HfZrNiGeSi (Cm)

This crystal was derived from Hf2NiGeSi (C2/m; itself a constructed crystal) by replacing 50% of the Hf by Zr in an ordered pattern.

Method
We optimised the atoms and lattice with plane-wave r2SCAN in VASP, keeping the symmetry. We then ran BEEF-vdW (VASP) on the result. For comparison we relaxed it with the machine-learned potential SevenNet-l3i5.

Computing times, on virtual CPUs of a shared Intel Xeon server
Method | k-points | One run
r2SCAN (VASP) | 10×10×4 | not given
r2SCAN (GPAW) | 10×10×4 | 14 min on 8 CPUs
BEEF-vdW (VASP) | 10×10×4 | not given
SevenNet-l3i5 | n/a | under 1 s on 1 CPU
One run is the wall time to compute the 10-atom cell from scratch, at fixed geometry with those k-points, plus any analysis of its bands, orbitals and charges, which differs between methods.

The properties listed below are for a state with no moment on Ni. BEEF-vdW is a GGA with nonlocal correlation for dispersion forces, fitted with surface chemistry in mind. The density of states is a broadened average over interpolated bands, and can be 20% or more from the value at the Fermi level itself.

Structure
The crystal is monoclinic (Cm). Its primitive cell in extended XYZ format, in Å:
10
Lattice="4.8988 -1.9454 -0.0014 4.8988 1.9454 -0.0014 -4.4842 0 8.4447" pbc="T T T"
Si -0.726 0 7.904
Si 6.028 0 0.544
Ni 2.085 0 1.2
Ni 3.239 0 7.239
Ge 1.889 0 5.242
Ge 3.432 0 3.197
Hf 9.032 0 1.435
Hf -0.869 0 5.125
Zr 6.07 0 6.997
Zr 6.186 0 3.323

Properties
Property | r2SCAN | SevenNet-l3i5 | BEEF-vdW
Formation energy (eV/atom) | −0.879 | −0.872 | n/a
Volume per atom (Å³) | 16.09 | 16.35 | n/a
Bulk modulus (GPa) | n/a | 156 | n/a
Density of states within 0.4 eV of E_F (states/eV per atom) | 0.48 | n/a | 0.52

It has no band gap in r2SCAN, and the states at the Fermi level are mainly Ni d, Zr d and Hf d.

Stability
At 0 K, SevenNet-l3i5 finds no imaginary vibration in a supercell of 40 atoms.